Relaxed structures: amorphous SiO2/HfO2 with an oxide layer of 50% B and 50% Te

Each slab has the added oxide between SiO2 below and HfO2 above. Learned potentials melted, quenched and relaxed it. DFT then relaxed only its middle, for up to 12 steps.

A slab (B4Hf24O110Si24Te4), relaxed in r2SCAN:
166
Lattice="10.5 0 0 0 10.5 0 0 0 29" pbc="T T F"
O 5.078 5.465 5.104
O 4.267 8.167 5.051
O 4.216 2.88 5.179
O 3.462 0.288 5.294
O 9.48 2.924 5.491
O 6.843 3.628 5.543
O 1.594 2.156 5.573
Si 5.203 6.975 5.73
O 1.657 8.867 5.69
Si 3.172 1.799 5.85
Si 5.261 3.991 5.804
O 6.788 7.422 5.832
Si 3.259 9.254 5.801
O 10.28 0.239 5.926
O 8.656 5.58 6.013
Si 0.085 1.847 6.122
Si 8.335 3.964 6.118
O 9.494 8.159 6.062
Si 0.212 9.227 6.413
Si 8.275 7.118 6.494
O 4.516 6.729 7.17
O 4.916 3.97 7.416
O 3.715 9.208 7.371
O 3.427 1.845 7.461
O 0.013 2.103 7.724
O 8.313 3.641 7.698
O 0.502 9.185 8.032
O 8.092 7.309 8.114
Si 3.869 7.798 8.169
Si 4.4 2.756 8.39
Si 9.313 2.744 8.592
O 2.362 7.375 8.597
O 5.733 1.923 8.785
Si 1.094 8.218 9.2
O 8.366 1.703 9.356
O 10.388 7.138 9.392
O 3.399 3.213 9.54
O 10.159 3.8 9.505
Si 8.796 7.182 9.55
O 4.677 8.061 9.552
Si 6.877 2.053 9.929
O 6.799 3.627 10.285
O 8.45 5.658 10.338
O 5.885 6.053 10.522
O 8.319 8.408 10.46
O 1.353 9.006 10.625
Si 9.786 4.551 10.85
Si 5.106 7.409 10.974
Si 3.202 3.214 11.13
Si 6.958 5.006 11.06
O 6.718 1.085 11.186
O 0.307 5.647 11.417
O 3.464 4.724 11.511
O 4.353 2.237 11.722
O 1.765 2.751 11.723
O 6.144 8.298 11.823
O 3.355 10.282 11.849
O 9.22 3.555 11.914
O 3.878 7.12 11.977
Si 7.743 8.478 12.008
Si 1.841 9.709 12.054
O 0.893 0.465 12.564
O 7.099 4.859 12.618
Si 4.069 0.978 12.701
Si 3.437 5.736 12.748
Si 6.977 0.749 12.758
O 8.558 7.305 12.752
O 7.89 9.899 12.76
Te 0.029 6.749 12.988
Si 1.426 1.943 13.128
O 1.87 8.581 13.218
O 5.459 0.504 13.364
O 1.951 5.873 13.395
O 7.702 1.904 13.586
O 2.928 1.533 13.752
Hf 8.353 3.757 13.765
O 4.449 5.282 13.89
O 9.855 5.32 13.991
O 0.596 2.839 14.185
Te 2.483 7.84 15.027
O 6.958 4.401 15.181
Hf 0.668 4.636 15.534
O 0.943 6.798 15.507
O 2.638 4.319 15.67
Hf 4.911 4.769 15.748
O 1.935 9.452 15.654
O 9.102 3.931 15.914
O 5.073 2.731 16.045
O 5.329 6.59 16.234
B 7.785 4.223 16.303
Te 3.855 1.438 16.537
Te 0.497 0.098 16.704
O 4.321 8.579 16.94
B 5.408 7.724 16.979
B 2.569 4.053 17.13
O 2.553 2.589 17.358
O 7.168 4.314 17.484
O 1.25 4.538 17.597
O 3.762 4.667 17.649
O 10.334 9.162 17.584
O 2.115 0.212 17.811
O 6.494 7.991 17.754
O 10.424 1.445 17.992
O 4.545 0.885 18.21
O 7.446 1.183 18.345
Hf 3.575 9.375 18.695
O 2.101 8.094 18.806
O 9.256 5.105 18.963
O 9.018 7.722 18.951
Hf 9.074 1.262 19.531
Hf 7.162 4.537 19.472
O 5.585 5.892 19.514
Hf 1.561 1.383 19.626
O 5.48 3.14 19.64
B 9.184 6.421 19.563
Hf 6.995 8.248 19.622
Hf 0.374 8.467 19.599
Hf 6.062 1.134 19.666
Hf 4.071 4.675 19.656
O 5.355 9.534 19.707
Hf 0.742 4.684 19.79
O 0.049 2.766 20.031
O 0.057 10.4 20.046
O 2.528 5.832 20.116
O 2.627 3.072 20.164
O 7.854 10.057 20.23
O 7.907 2.789 20.284
O 7.878 6.37 20.307
O 10.431 6.522 20.314
O 2.733 10.322 20.271
O 1.323 1.195 21.868
O 6.572 1.192 21.869
O 1.323 4.692 21.87
O 6.57 4.694 21.87
O 1.322 8.194 21.867
O 6.573 8.19 21.867
O 3.85 1.194 22.069
O 9.102 1.19 22.068
O 3.85 4.696 22.068
O 9.1 4.688 22.069
O 3.851 8.194 22.066
O 9.101 8.191 22.066
Hf 2.74 2.945 22.353
Hf 7.989 2.939 22.354
Hf 2.739 6.445 22.353
Hf 7.99 6.44 22.353
Hf 2.74 9.943 22.353
Hf 7.991 9.942 22.353
Hf 0.079 1.189 23.456
Hf 5.325 1.192 23.455
Hf 0.076 4.688 23.456
Hf 5.325 4.694 23.456
Hf 0.075 8.19 23.454
Hf 5.328 8.192 23.455
O 1.374 2.941 23.826
O 6.62 2.941 23.825
O 1.374 6.444 23.827
O 6.624 6.445 23.827
O 1.374 9.941 23.826
O 6.623 9.945 23.825
O 4.18 2.946 23.881
O 9.432 2.939 23.881
O 4.183 6.446 23.88
O 9.433 6.44 23.878
O 4.182 9.942 23.88
O 9.432 9.94 23.88

A slab (B4Hf24O110Si24Te4), relaxed in r2SCAN:
166
Lattice="10.5 0 0 0 10.5 0 0 0 29" pbc="T T F"
O 6.141 0.869 5.011
O 4.824 8.987 5.132
O 6.362 3.542 5.238
O 5.346 5.989 5.189
O 8.602 1.873 5.298
O 3.577 0.885 5.631
Si 7.016 2.098 5.638
Si 4.957 0.007 5.739
O 0.947 1.643 5.772
O 10.083 3.88 5.761
O 9.335 6.486 5.822
Si 5.143 7.518 5.799
O 1.465 5.712 5.865
Si 9.977 2.309 6.107
Si 5.979 4.816 6.167
Si 10.425 5.354 6.317
O 6.708 7.78 6.279
O 1.809 9.721 6.424
Si 2.174 0.802 6.452
Si 7.979 6.825 6.697
O 3.753 7.246 6.662
O 7.331 5.355 6.886
Si 2.366 6.455 7.016
O 6.782 2.084 7.25
O 5.356 10.391 7.337
O 5.014 4.557 7.448
O 1.222 7.476 7.561
O 9.706 1.882 7.653
Si 1.21 9.049 7.771
O 10.347 5.186 7.933
O 2.41 1.189 8.048
O 8.545 7.534 8.017
O 10.334 9.829 8.046
Si 6.513 0.741 8.108
O 2.702 5.34 8.143
O 7.905 10.429 8.126
Si 9.359 0.531 8.487
Si 4.13 4.897 8.764
O 2.082 9.399 9.121
Si 2.302 0.467 9.473
Si 10.254 4.974 9.506
O 4.822 6.215 9.47
O 6.002 0.945 9.615
Si 8.53 7.204 9.6
O 3.898 3.762 9.899
O 8.841 5.648 9.941
O 10.331 3.456 10.001
O 7.029 7.533 10.028
O 9.109 0.704 10.099
O 1.082 1.19 10.2
O 0.974 5.745 10.214
O 4.871 9.024 10.205
O 3.54 0.73 10.437
O 9.589 8.089 10.44
Si 5.008 0.125 10.589
Si 0.629 2.5 11.023
Te 5.46 7.394 10.99
Si 3.372 3.919 11.44
O 1.947 3.182 11.641
Si 9.355 0.573 11.704
O 3.081 5.517 11.738
Si 1.575 6.11 11.654
O 1.427 7.73 11.768
Si 10.401 8.333 11.832
O 5.467 0.361 12.1
O 10.073 1.973 12.143
O 10.43 9.91 12.059
O 6.526 8.501 12.4
O 4.479 3.348 12.453
O 8.023 0.266 12.562
O 0.672 5.454 12.832
Si 6.617 10.027 12.898
O 9.693 7.584 13.099
Si 10.313 6.32 13.911
Te 5.125 3.252 14.29
O 5.136 5.055 14.537
O 9.104 5.403 14.492
O 6.204 10.15 14.454
O 3.08 6.846 14.747
O 4.204 0.778 15.007
Te 4.962 7.142 14.997
O 3.44 2.949 15.139
O 0.763 6.719 15.146
B 4.942 10.123 15.054
B 3.294 1.624 15.636
O 4.436 8.981 15.579
B 2.05 6.689 15.662
O 7.573 3.714 15.879
Te 9.387 4.261 16.038
B 7.458 2.431 16.547
O 2.386 1.347 16.555
O 6.192 1.986 16.74
O 5.447 6.715 16.716
O 8.7 1.871 16.761
O 2.255 6.489 16.959
O 9.153 5.628 17.254
O 0.386 0.237 18.446
O 4.056 0.448 18.549
O 0.424 2.811 18.526
O 7.484 8.223 18.525
O 7.39 0.426 18.638
Hf 2.182 1.431 18.568
O 3.835 2.917 18.556
O 3.91 8.287 18.604
O 7.539 2.958 18.701
Hf 5.666 7.144 18.689
Hf 9.2 1.449 18.752
Hf 5.705 1.663 18.783
O 0.389 7.767 18.75
Hf 2.377 6.941 18.889
Hf 8.998 6.881 18.916
O 4.259 5.831 19.326
O 7.069 5.821 19.308
O 1.907 5.214 19.805
Hf 3.753 4.075 20.107
O 9.421 5.261 20.054
Hf 0.433 9.407 20.067
Hf 3.975 9.622 20.143
Hf 7.413 9.56 20.143
O 2.156 0.082 20.191
Hf 0.434 3.919 20.169
Hf 7.598 4.144 20.192
O 9.223 0.046 20.328
O 5.695 0.262 20.439
O 5.657 3.136 20.498
O 5.695 8.16 20.547
O 9.208 2.733 20.614
O 2.162 2.761 20.608
O 9.094 8.039 20.618
O 2.205 8.083 20.618
O 0.425 3.992 22.274
O 3.919 3.994 22.272
O 7.427 3.991 22.27
O 0.424 9.241 22.269
O 3.919 9.243 22.268
O 7.426 9.242 22.266
O 0.428 1.465 22.463
O 3.927 1.468 22.462
O 7.428 1.466 22.464
O 0.429 6.713 22.464
O 3.926 6.717 22.463
O 7.429 6.715 22.458
Hf 5.679 7.833 22.75
Hf 2.176 2.586 22.756
Hf 5.678 2.583 22.755
Hf 9.179 2.583 22.756
Hf 2.177 7.834 22.755
Hf 9.179 7.832 22.751
Hf 3.926 0 23.853
Hf 0.428 5.248 23.858
Hf 7.429 5.249 23.851
Hf 3.927 5.251 23.855
Hf 0.427 10.496 23.853
Hf 7.428 10.496 23.851
O 2.176 3.958 24.228
O 5.676 3.959 24.223
O 9.178 3.956 24.226
O 2.175 9.208 24.224
O 5.677 9.207 24.218
O 9.176 9.204 24.221
O 2.178 1.149 24.282
O 5.677 1.147 24.281
O 9.178 1.146 24.283
O 2.18 6.4 24.285
O 5.68 6.399 24.278
O 9.176 6.398 24.28

A slab (B4Hf24O110Si24Te4), relaxed in r2SCAN:
166
Lattice="10.5 0 0 0 10.5 0 0 0 29" pbc="T T F"
O 1.266 4.502 5.091
O 0.423 7.21 5.2
O 9.204 5.132 5.268
O 2.024 1.841 5.417
O 6.231 4.824 5.456
O 7.524 7.031 5.525
O 1.295 9.807 5.484
O 9.134 9.117 5.639
O 6.347 9.361 5.606
Si 0.225 5.643 5.656
O 3.734 3.728 5.8
Si 2.143 3.384 5.92
Si 7.704 5.474 5.862
Si 0.193 8.676 5.924
O 3.873 10.435 6.008
Si 7.675 8.526 6.086
Si 2.305 0.413 6.15
Si 4.957 4.532 6.484
Si 5.14 9.681 6.681
O 4.251 5.845 7.123
O 0.579 5.734 7.249
O 7.866 5.01 7.411
O 4.654 8.32 7.42
O 1.551 3.405 7.462
O 0.396 8.59 7.516
O 2.048 0.667 7.734
O 5.615 3.677 7.701
O 7.579 8.41 7.712
O 5.914 10.472 7.883
O 7.849 2.363 8.15
Si 7.139 3.821 8.23
Si 4.088 7.032 8.21
Si 1.022 4.642 8.374
O 2.556 7.418 8.561
Si 7.001 9.549 8.706
O 10.283 1.39 8.761
Si 1.189 8.236 8.864
O 8.308 10.394 8.98
Si 1.198 0.68 9.082
Si 8.723 1.415 9.148
O 10.238 4.623 9.375
O 2.283 4.854 9.45
O 4.86 7.006 9.625
O 1.27 9.652 9.653
O 7.167 4.265 9.799
O 0.228 7.255 9.753
O 1.866 1.673 10.136
O 6.468 8.989 10.105
Si 10.245 5.884 10.45
O 8.435 1.729 10.684
Si 5.224 8.18 10.711
O 4.383 1.426 11.077
Si 2.364 4.863 11.102
O 8.738 6.004 11.052
O 4.079 9.257 11.127
Si 7.665 4.762 11.253
Si 2.824 1.886 11.392
O 0.916 5.49 11.536
O 3.659 5.667 11.652
O 2.552 3.411 11.8
Si 4.163 0.094 12.048
O 8.573 3.748 12.143
O 6.315 5.023 12.123
O 5.588 7.436 12.077
Si 8.437 2.135 12.235
O 2.666 0.661 12.507
Si 5.047 5.968 12.455
O 9.645 1.353 12.983
O 7.059 1.79 12.965
O 5.221 10.465 13.268
B 9.504 0.232 13.782
O 4.771 2.459 13.881
O 1.321 7.19 13.852
Si 5.932 1.268 13.973
O 4.664 6.007 14.039
O 8.598 7.59 13.995
Te 9.934 6.257 14.124
O 0.111 9.926 14.05
O 8.341 10.367 14.378
B 3.556 5.71 14.787
B 2.104 7.629 14.831
O 3.149 4.417 14.913
O 9.025 4.69 15.027
O 2.355 8.911 15.223
Te 1.374 -0.001 15.516
O 2.921 6.686 15.533
O 6.24 1.235 15.575
Te 4.579 3.31 15.585
Hf 8.714 8.84 15.621
O 10.135 7.063 15.864
O 6.718 8.47 16.018
O 3.353 2.085 16.188
B 9.16 4.063 16.228
O 9.519 2.772 16.371
O 10.275 10.162 16.527
Te 6.479 7.114 17.3
O 8.886 4.852 17.39
O 4.299 4.994 17.452
O 2.051 10.24 17.455
O 8.174 10.351 17.549
Hf 6.444 0.956 17.616
O 4.646 7.692 17.596
O 8.483 7.723 17.616
O 1.291 5.162 17.742
O 1.336 7.725 17.679
O 4.726 10.412 17.72
Hf 9.74 1.448 17.904
O 1.217 2.118 17.937
Hf 2.956 6.511 17.947
Hf 10.214 6.562 17.951
Hf 3.171 1.37 18.12
O 5.143 2.425 18.197
O 7.807 2.328 18.331
O 6.559 7.999 19.076
Hf 1.361 9.179 19.137
Hf 1.236 3.777 19.209
Hf 8.351 4.035 19.231
Hf 4.68 4.098 19.198
Hf 4.733 9.129 19.232
Hf 8.381 9.164 19.222
O 10.108 8.038 19.441
O 10.036 0.06 19.54
O 9.958 2.807 19.475
O 3.031 2.858 19.509
O 3.03 8.01 19.461
O 6.535 4.965 19.584
O 6.549 10.488 19.638
O 3.053 0.045 19.74
O 9.979 5.347 19.67
O 3.057 5.382 19.687
O 1.289 4.139 21.328
O 4.793 4.131 21.331
O 8.289 4.134 21.328
O 1.284 9.385 21.328
O 4.79 9.382 21.333
O 8.281 9.384 21.331
O 1.29 1.409 21.53
O 4.79 1.406 21.537
O 8.287 1.41 21.532
O 1.287 6.661 21.514
O 4.786 6.655 21.522
O 8.284 6.659 21.518
Hf 3.037 0.295 21.824
Hf 6.538 0.292 21.825
Hf 10.036 0.295 21.817
Hf 3.035 5.542 21.812
Hf 6.536 5.54 21.812
Hf 10.036 5.544 21.806
Hf 1.29 2.881 22.914
Hf 4.791 2.877 22.919
Hf 8.291 2.88 22.916
Hf 1.286 8.125 22.907
Hf 4.787 8.123 22.912
Hf 8.285 8.123 22.91
O 10.04 1.729 23.345
O 3.037 4.168 23.284
O 6.541 4.168 23.287
O 10.038 4.17 23.279
O 3.034 6.973 23.338
O 6.536 6.971 23.338
O 10.037 6.974 23.334
O 3.032 9.413 23.286
O 6.535 9.412 23.292
O 10.032 9.414 23.282
O 3.039 1.729 23.351
O 6.541 1.727 23.353

A slab (B4Hf24O110Si24Te4), relaxed in r2SCAN:
166
Lattice="10.5 0 0 0 10.5 0 0 0 29" pbc="T T F"
O 4.432 2.27 5.064
O 1.666 3.479 5.181
O 6.175 0.134 5.349
O 9.395 3.806 5.408
O 7.003 2.709 5.482
O 8.606 9.774 5.733
Si 5.783 1.675 5.791
Si 3.135 2.977 5.797
O 7.207 5.324 6.024
O 6.801 7.912 6.006
Si 0.353 3.848 6.132
Si 7.929 3.869 6.135
O 0.163 8.031 6.056
Si 7.053 9.508 6.175
O 0.58 0.2 6.289
O 3.737 4.37 6.362
O 2.503 6.864 6.509
Si 10.016 9.482 6.472
O 0.433 5.36 6.749
O 2.725 1.775 6.802
Si 6.63 6.561 6.911
Si 0.928 6.899 6.962
Si 3.577 5.791 7.108
O 5.041 6.431 7.199
Si 1.262 1.297 7.292
O 0.365 2.667 7.279
O 5.627 1.62 7.425
O 8.175 3.65 7.721
O 6.676 9.743 7.748
O 9.646 9.429 8.04
O 7.392 6.573 8.355
Si 6.426 0.661 8.483
O 2.892 5.455 8.539
O 0.65 7.372 8.517
O 1.536 0.612 8.721
O 7.923 1.244 8.746
Si 8.326 2.795 9.061
Si 10.126 8.423 9.227
O 9.778 2.966 9.77
O 5.599 0.714 9.884
Si 7.527 6.931 9.915
O 5.13 5.094 10
Si 3.57 5.586 10.025
O 8.937 7.703 10.038
O 7.19 3.241 10.097
Si 1.332 0.105 10.231
O 3.686 7.186 10.336
O 0.371 9.328 10.32
O 6.295 7.834 10.462
O 7.54 5.562 10.764
O 2.755 10.139 10.788
Si 6.304 4.35 10.9
O 0.792 1.309 11.15
O 2.743 4.856 11.217
Si 5.579 1.511 11.303
Si 10.303 2.571 11.26
Si 4.928 7.605 11.29
O 5.234 3.085 11.4
O 0.586 3.745 12.038
O 8.954 2.215 12.072
O 4.62 8.935 12.117
O 6.869 1.125 12.185
B 8.229 1.07 12.217
Si 3.501 10.079 12.198
O 4.385 0.94 12.28
O 4.928 6.46 12.434
O 8.803 10.357 12.438
Si 2.062 4.21 12.542
O 6.476 4.69 12.737
O 2.896 2.913 13.126
B 5.488 5.605 13.305
Te 8.283 5.644 13.411
O 7.53 7.286 13.356
O 2.526 9.928 13.455
O 1.979 5.17 13.843
O 0.016 8.982 13.914
Si 9.35 10.07 13.945
Te 4.481 2.621 14.13
O 9.67 1.006 14.584
O 5.166 5.483 14.568
Te 6.31 9.078 14.786
Te 1.777 8.919 14.929
O 8.12 9.535 14.904
O 4.066 1 15.016
O 1.005 3.079 15.173
O 7.763 5.215 15.153
Si 1.325 4.676 15.306
O 10.48 5.581 15.393
O 4.164 3.491 15.767
O 1.204 10.36 15.953
O 6.391 7.811 16.082
O 3.473 8.949 16.064
O 5.94 10.491 16.088
B 4.783 0.72 16.201
Hf 0.102 1.663 16.179
O 6.816 2.958 16.346
Hf 5.912 4.801 16.389
O 9.18 3.272 16.532
B 8.03 2.515 16.728
O 2.218 4.819 16.657
Hf 9.173 5.347 16.901
O 8.916 7.395 17.127
O 8.392 1.31 17.312
O 4.397 1.282 17.384
O 7.252 5.588 17.649
O 4.788 6.648 17.647
O 1.514 2.077 17.701
Hf 3.159 3.297 17.682
O 1.487 7.538 17.819
Hf 3.488 8.281 17.933
O 5.049 4.046 18.14
Hf 6.907 7.722 18.083
Hf 10.152 8.388 18.248
O 10.393 5.019 18.387
O 10.466 10.335 18.35
O 5.327 9.179 18.521
O 8.187 9.171 18.86
O 2.861 9.907 19.032
Hf 8.485 0.63 19.241
O 2.845 4.563 19.245
Hf 4.785 0.462 19.289
Hf 1.429 0.873 19.32
Hf 1.353 5.949 19.261
Hf 4.738 5.627 19.39
O 6.608 1.342 19.654
O 3.245 1.878 19.726
O 6.374 6.891 19.802
O 3.222 7.057 19.758
O 10.327 7.32 19.849
O 10.089 1.755 19.858
O 1.368 0.562 21.447
O 4.87 0.566 21.447
O 8.376 0.562 21.448
O 1.367 5.812 21.448
O 4.866 5.815 21.446
O 8.376 5.814 21.448
O 1.368 3.091 21.643
O 4.864 3.093 21.64
O 8.365 3.091 21.645
O 1.364 8.34 21.646
O 4.864 8.342 21.643
O 8.362 8.34 21.645
Hf 3.116 1.979 21.93
Hf 6.614 1.981 21.931
Hf 10.116 1.977 21.93
Hf 3.113 7.23 21.932
Hf 6.612 7.229 21.933
Hf 10.114 7.227 21.933
Hf 1.367 4.564 23.032
Hf 4.865 4.565 23.03
Hf 8.368 4.564 23.032
Hf 1.365 9.815 23.032
Hf 4.865 9.815 23.032
Hf 8.365 9.814 23.032
O 3.115 0.61 23.403
O 6.617 0.609 23.402
O 10.117 0.608 23.405
O 3.115 5.86 23.405
O 6.616 5.858 23.402
O 10.118 5.859 23.407
O 3.117 3.418 23.457
O 6.613 3.419 23.456
O 10.117 3.418 23.454
O 3.116 8.67 23.458
O 6.611 8.668 23.46
O 10.113 8.668 23.457

A slab (B4Hf24O110Si24Te4), relaxed in r2SCAN:
166
Lattice="10.5 0 0 0 10.5 0 0 0 29" pbc="T T F"
O 7.487 4.775 5.013
O 4.785 4.361 5.122
O 6.222 2.207 5.285
O 9.976 4.324 5.446
O 2.153 3.563 5.482
O 9.567 6.902 5.478
Si 6.265 3.812 5.571
O 1.538 8.068 5.698
O 0.274 1.742 5.772
Si 8.825 5.439 5.776
O 6.051 10.086 5.845
O 8.296 1.01 5.939
O 9.984 9.557 5.867
Si 0.625 3.317 6.016
Si 3.409 4.463 6.005
O 2.889 5.972 6.027
O 4.306 8.141 6.102
Si 10.488 8.053 6.216
Si 6.728 1.001 6.269
Si 9.77 0.587 6.36
Si 2.859 7.511 6.467
Si 5.507 8.925 6.848
O 6.395 3.799 7.192
O 8.242 5.737 7.262
O 6.797 7.999 7.286
O 3.838 4.085 7.539
O 0.604 3.731 7.571
O 6.477 1.127 7.897
O 0.049 7.833 7.868
O 9.853 0.628 7.966
Si 7.15 6.618 8.079
O 2.609 7.785 8.05
Si 5.287 4.387 8.201
O 4.895 9.647 8.167
O 5.663 5.964 8.267
Si 1.282 8.171 8.884
Si 5.803 0.195 9.033
O 1.535 1.796 8.99
Si 1.106 3.366 9.063
Si 0.438 0.606 9.182
O 1.27 9.744 9.229
O 2.251 4.427 9.401
O 7.656 6.678 9.611
O 4.943 3.931 9.715
O 7.085 10.068 9.805
O 4.839 0.914 10.118
O 0.067 3.474 10.316
O 1.411 7.38 10.296
O 9.155 8.861 10.307
Si 3.522 4.408 10.38
O 10.146 0.922 10.571
B 8.038 9.65 10.645
O 3.629 5.912 10.932
Si 7.176 6.465 11.148
O 8.316 2.715 11.237
Si 9.884 2.359 11.294
Si 2.559 7.035 11.399
O 5.978 7.52 11.441
O 3.152 3.332 11.478
O 6.813 4.917 11.462
Si 4.965 1.022 11.742
O 3.475 8.318 11.78
Si 9.122 8.424 11.914
O 5.933 2.296 12.036
Si 7.118 3.423 12.053
O 8.455 6.944 12.065
O 8.012 9.653 12.053
Si 5.001 8.463 12.335
O 5.372 10.046 12.266
O 3.622 1.368 12.639
B 3.047 2.655 12.627
O 1.791 6.427 12.696
O 10.431 2.256 12.821
O 10.406 8.491 12.881
O 7.528 3.644 13.593
O 2.489 3.097 13.749
O 5.136 8.012 13.87
Te 0.513 6.993 14.002
Si 10.34 2.327 14.461
O 8.958 1.59 14.975
Te 7.147 2.26 14.975
O 10.229 3.844 14.97
B 4.907 7.303 15.032
O 4.802 5.962 15.085
O 1.598 7.929 15.075
Hf 3.223 1.905 15.203
O 4.885 2.994 15.208
O 1.002 1.478 15.307
O 4.185 0.151 15.402
Te 5.703 9.844 16.131
O 7.385 3.748 16.169
O 8.706 6.533 16.231
O 4.857 8.048 16.196
Hf 5.334 4.544 16.415
Hf 9.611 4.83 16.604
O 6.483 1.213 16.802
O 0.989 5.528 16.762
O 2.781 2.366 17.05
Te 2.389 6.676 17.321
Hf 0.913 1.228 17.455
O 3.558 5.076 17.643
O 6.16 5.943 17.58
O 9.627 0.683 17.869
O 10.146 3.275 18.003
Hf 7.836 6.986 17.997
O 5.252 9.942 17.989
O 1.756 10.111 18.073
O 5.328 3.431 18.229
O 8.342 8.857 18.268
O 8.792 5.351 18.516
Hf 5.969 1.424 18.768
O 1.324 7.199 18.802
Hf 3.344 3.144 18.969
O 3.969 7.343 19.132
O 1.396 2.433 19.223
B 0.4 3.37 19.168
O 7.836 1.958 19.38
Hf 5.179 5.697 19.408
Hf 8.755 10.367 19.389
O 4.223 1.581 19.603
O 6.509 7.298 19.677
Hf 1.706 8.969 19.711
Hf 8.462 3.776 19.806
Hf 5.189 8.822 19.797
O 6.726 10.275 20.11
O 10.463 4.171 20.168
O 3.599 4.685 20.218
O 6.825 4.704 20.271
O 3.432 9.703 20.308
O 10.489 9.89 20.254
O 1.684 3.39 21.911
O 5.186 3.387 21.91
O 8.681 3.389 21.909
O 1.688 8.64 21.915
O 5.182 8.638 21.909
O 8.683 8.638 21.912
O 1.684 0.668 22.107
O 5.182 0.666 22.108
O 8.683 0.665 22.106
O 1.684 5.918 22.106
O 5.184 5.915 22.104
O 8.684 5.917 22.106
Hf 3.434 4.803 22.392
Hf 6.933 4.803 22.392
Hf 10.433 4.805 22.393
Hf 3.433 10.053 22.397
Hf 6.931 10.053 22.394
Hf 10.433 10.055 22.396
Hf 1.683 2.141 23.496
Hf 5.183 2.141 23.497
Hf 8.682 2.141 23.494
Hf 1.685 7.389 23.498
Hf 5.184 7.39 23.494
Hf 8.684 7.39 23.497
O 3.431 0.994 23.923
O 6.933 0.995 23.918
O 10.433 0.996 23.921
O 3.434 3.436 23.868
O 6.933 3.438 23.87
O 10.43 3.437 23.867
O 3.435 6.242 23.919
O 6.934 6.244 23.918
O 10.435 6.244 23.92
O 3.437 8.685 23.874
O 6.931 8.687 23.868
O 10.432 8.686 23.872
